Relaxed structures from a DFT study of the reaction NMe2* + H* → HNMe2 (ligand's removal by adsorbed hydrogen; following HNMe2 → NMe2* + H*) on bare Rh(111)

They can include metastable forms and reference structures, such as a clean host or a free molecule. Learned potentials proposed many of the starting structures, and made any amorphous part.

A slab (C2H7NRh64, net moment 1.1 μB), relaxed in r2SCAN+rVV10 with the first 32 atoms held:
74
Lattice="10.7142 0 0 -5.3571 9.2788 0 0 0 22.5" pbc="T T F"
Rh 0 1.546 6
Rh 2.679 1.546 6
Rh 5.357 1.546 6
Rh 8.036 1.546 6
Rh -1.339 3.866 6
Rh 1.339 3.866 6
Rh 4.018 3.866 6
Rh 6.696 3.866 6
Rh -2.679 6.186 6
Rh 0 6.186 6
Rh 2.679 6.186 6
Rh 5.357 6.186 6
Rh -4.018 8.506 6
Rh -1.339 8.506 6
Rh 1.339 8.506 6
Rh 4.018 8.506 6
Rh 1.339 0.773 8.187
Rh 4.018 0.773 8.187
Rh 6.696 0.773 8.187
Rh 9.375 0.773 8.187
Rh 0 3.093 8.187
Rh 2.679 3.093 8.187
Rh 5.357 3.093 8.187
Rh 8.036 3.093 8.187
Rh -1.339 5.413 8.187
Rh 1.339 5.413 8.187
Rh 4.018 5.413 8.187
Rh 6.696 5.413 8.187
Rh -2.679 7.732 8.187
Rh 0 7.732 8.187
Rh 2.679 7.732 8.187
Rh 5.357 7.732 8.187
Rh -0.002 0.002 10.34
Rh 2.684 0.003 10.346
Rh 5.355 0.006 10.343
Rh 8.034 0.008 10.338
Rh 1.34 2.312 10.346
Rh 6.692 2.312 10.335
Rh -0.002 4.627 10.332
Rh 2.68 4.628 10.333
Rh 5.356 4.635 10.335
Rh 8.035 4.637 10.334
Rh -4.018 6.963 10.337
Rh -1.338 6.964 10.336
Rh 1.339 6.966 10.335
Rh 4.016 6.963 10.335
Rh 4.038 2.304 10.383
Rh 9.354 2.306 10.373
Rh -0.012 1.541 12.505
Rh 2.66 1.558 12.53
Rh -1.327 3.875 12.493
Rh 1.339 3.867 12.495
Rh 4.007 3.89 12.497
Rh 6.695 3.926 12.472
Rh -2.672 6.199 12.492
Rh -0.001 6.173 12.491
Rh 2.68 6.173 12.491
Rh 5.347 6.2 12.493
Rh 1.35 8.449 12.468
Rh -4.031 8.503 12.502
Rh -1.352 8.473 12.518
Rh 4.028 8.501 12.494
Rh 8.015 1.566 12.615
Rh 5.415 1.575 12.669
H 4.012 0.782 13.512
N 6.761 1.549 14.263
H 6.759 3.674 14.569
H 1.387 8.703 14.552
C 6.762 0.368 15.128
C 6.766 2.726 15.137
H 7.669 0.352 15.742
H 5.877 0.37 15.773
H 5.877 2.723 15.777
H 7.669 2.728 15.758

A slab (C2H7NRh64, net moment 1.1 μB), relaxed in r2SCAN+rVV10 with the first 32 atoms held:
74
Lattice="10.7142 0 0 -5.3571 9.2788 0 0 0 22.5" pbc="T T F"
Rh 0 1.546 6
Rh 2.679 1.546 6
Rh 5.357 1.546 6
Rh 8.036 1.546 6
Rh -1.339 3.866 6
Rh 1.339 3.866 6
Rh 4.018 3.866 6
Rh 6.696 3.866 6
Rh -2.679 6.186 6
Rh 0 6.186 6
Rh 2.679 6.186 6
Rh 5.357 6.186 6
Rh -4.018 8.506 6
Rh -1.339 8.506 6
Rh 1.339 8.506 6
Rh 4.018 8.506 6
Rh 1.339 0.773 8.187
Rh 4.018 0.773 8.187
Rh 6.696 0.773 8.187
Rh 9.375 0.773 8.187
Rh 0 3.093 8.187
Rh 2.679 3.093 8.187
Rh 5.357 3.093 8.187
Rh 8.036 3.093 8.187
Rh -1.339 5.413 8.187
Rh 1.339 5.413 8.187
Rh 4.018 5.413 8.187
Rh 6.696 5.413 8.187
Rh -2.679 7.732 8.187
Rh 0 7.732 8.187
Rh 2.679 7.732 8.187
Rh 5.357 7.732 8.187
Rh 2.681 0.004 10.336
Rh 5.362 0.005 10.332
Rh 10.711 0.002 10.338
Rh 1.35 2.326 10.339
Rh 6.688 2.316 10.338
Rh 9.371 2.317 10.336
Rh 0.011 4.645 10.334
Rh 5.355 4.635 10.34
Rh 8.033 4.637 10.336
Rh -1.338 6.96 10.335
Rh 4.013 6.96 10.341
Rh 6.694 6.958 10.336
Rh 2.672 9.275 10.337
Rh 4.037 2.31 10.382
Rh 2.684 4.641 10.353
Rh 1.341 6.982 10.374
Rh -0.001 1.545 12.495
Rh 2.666 1.523 12.517
Rh 8.077 1.571 12.463
Rh -1.333 3.874 12.491
Rh 1.317 3.883 12.524
Rh 4.052 3.873 12.533
Rh 6.697 3.877 12.494
Rh -2.687 6.171 12.493
Rh -0.002 6.175 12.492
Rh 2.676 6.214 12.51
Rh 5.353 6.186 12.497
Rh -4.037 8.504 12.493
Rh -1.387 8.474 12.47
Rh 4.026 8.499 12.494
Rh 5.372 1.504 12.621
Rh 1.31 8.521 12.626
H 2.679 3.094 13.487
N 6.038 0.386 14.249
H 7.888 1.433 14.551
H -1.167 8.61 14.553
C 7.059 0.973 15.12
C -0.346 9.085 15.121
H 4.562 0.588 15.743
H 6.618 1.76 15.742
H 7.5 0.2 15.759
H 0.095 8.311 15.759

A slab (C2H7NRh64, net moment 1.1 μB), relaxed in r2SCAN+rVV10 with the first 32 atoms held:
74
Lattice="10.7142 0 0 -5.3571 9.2788 0 0 0 22.5" pbc="T T F"
Rh 0 1.546 6
Rh 2.679 1.546 6
Rh 5.357 1.546 6
Rh 8.036 1.546 6
Rh -1.339 3.866 6
Rh 1.339 3.866 6
Rh 4.018 3.866 6
Rh 6.696 3.866 6
Rh -2.679 6.186 6
Rh 0 6.186 6
Rh 2.679 6.186 6
Rh 5.357 6.186 6
Rh -4.018 8.506 6
Rh -1.339 8.506 6
Rh 1.339 8.506 6
Rh 4.018 8.506 6
Rh 1.339 0.773 8.187
Rh 4.018 0.773 8.187
Rh 6.696 0.773 8.187
Rh 9.375 0.773 8.187
Rh 0 3.093 8.187
Rh 2.679 3.093 8.187
Rh 5.357 3.093 8.187
Rh 8.036 3.093 8.187
Rh -1.339 5.413 8.187
Rh 1.339 5.413 8.187
Rh 4.018 5.413 8.187
Rh 6.696 5.413 8.187
Rh -2.679 7.732 8.187
Rh 0 7.732 8.187
Rh 2.679 7.732 8.187
Rh 5.357 7.732 8.187
Rh 0.001 0.002 10.34
Rh 2.678 0.008 10.338
Rh 5.359 0.007 10.338
Rh 8.032 0.002 10.348
Rh 4.018 2.312 10.33
Rh 9.374 2.312 10.348
Rh 0.001 4.628 10.334
Rh 2.678 4.639 10.335
Rh 5.357 4.636 10.335
Rh 8.034 4.628 10.333
Rh -4.016 6.963 10.337
Rh -1.339 6.964 10.335
Rh 1.338 6.963 10.337
Rh 4.018 6.963 10.338
Rh 1.357 2.305 10.374
Rh 6.676 2.304 10.376
Rh 0.025 1.548 12.503
Rh 8.024 1.569 12.54
Rh -1.34 3.864 12.497
Rh 1.327 3.874 12.493
Rh 4.019 3.922 12.47
Rh 6.709 3.875 12.494
Rh -2.68 6.172 12.491
Rh 0.001 6.172 12.492
Rh 2.67 6.185 12.49
Rh 5.367 6.2 12.493
Rh -4.029 8.5 12.495
Rh -1.341 8.454 12.464
Rh 1.327 8.488 12.527
Rh 4.04 8.498 12.534
Rh 2.706 1.563 12.625
Rh 5.312 1.571 12.615
H 2.682 9.277 13.496
N 4.013 1.54 14.246
H -1.349 8.69 14.537
H 3.998 3.665 14.56
C 4.023 0.358 15.11
C 4.014 2.714 15.124
H 4.929 0.348 15.726
H 4.918 2.72 15.744
H 3.137 0.354 15.755
H 3.126 2.705 15.766

A slab (C2H7NRh64, net moment 1.1 μB), relaxed in r2SCAN+rVV10 with the first 32 atoms held:
74
Lattice="10.7142 0 0 -5.3571 9.2788 0 0 0 22.5" pbc="T T F"
Rh 0 1.546 6
Rh 2.679 1.546 6
Rh 5.357 1.546 6
Rh 8.036 1.546 6
Rh -1.339 3.866 6
Rh 1.339 3.866 6
Rh 4.018 3.866 6
Rh 6.696 3.866 6
Rh -2.679 6.186 6
Rh 0 6.186 6
Rh 2.679 6.186 6
Rh 5.357 6.186 6
Rh -4.018 8.506 6
Rh -1.339 8.506 6
Rh 1.339 8.506 6
Rh 4.018 8.506 6
Rh 1.339 0.773 8.187
Rh 4.018 0.773 8.187
Rh 6.696 0.773 8.187
Rh 9.375 0.773 8.187
Rh 0 3.093 8.187
Rh 2.679 3.093 8.187
Rh 5.357 3.093 8.187
Rh 8.036 3.093 8.187
Rh -1.339 5.413 8.187
Rh 1.339 5.413 8.187
Rh 4.018 5.413 8.187
Rh 6.696 5.413 8.187
Rh -2.679 7.732 8.187
Rh 0 7.732 8.187
Rh 2.679 7.732 8.187
Rh 5.357 7.732 8.187
Rh 2.688 0.008 10.333
Rh 5.363 0.005 10.346
Rh 1.344 2.321 10.335
Rh 6.691 2.323 10.346
Rh 9.371 2.318 10.337
Rh 0.002 4.641 10.334
Rh 2.688 4.64 10.335
Rh 5.353 4.635 10.342
Rh 8.031 4.638 10.336
Rh -1.329 6.963 10.332
Rh 4.011 6.954 10.338
Rh 6.691 6.956 10.336
Rh 2.678 9.276 10.34
Rh 5.355 9.276 10.336
Rh 4.021 2.345 10.383
Rh 1.361 6.948 10.373
Rh -0.007 1.531 12.494
Rh 2.663 1.525 12.497
Rh 5.356 1.525 12.53
Rh 8.045 1.537 12.501
Rh 1.288 3.835 12.471
Rh -1.354 3.865 12.492
Rh 6.731 3.871 12.518
Rh -2.667 6.191 12.491
Rh -0.014 6.192 12.492
Rh 5.401 6.224 12.468
Rh -4.007 8.513 12.491
Rh -1.339 8.505 12.495
Rh 1.35 8.498 12.505
Rh 4.017 8.517 12.494
Rh 2.671 6.159 12.616
Rh 3.964 3.902 12.667
H 5.36 3.087 13.51
N 3.314 5.079 14.263
H 5.167 6.123 14.548
H 1.468 4.029 14.571
C 2.293 4.498 15.138
C 4.339 5.669 15.125
H 3.903 6.464 15.74
H 2.737 3.721 15.77
H 4.78 4.9 15.769
H 1.848 5.277 15.767
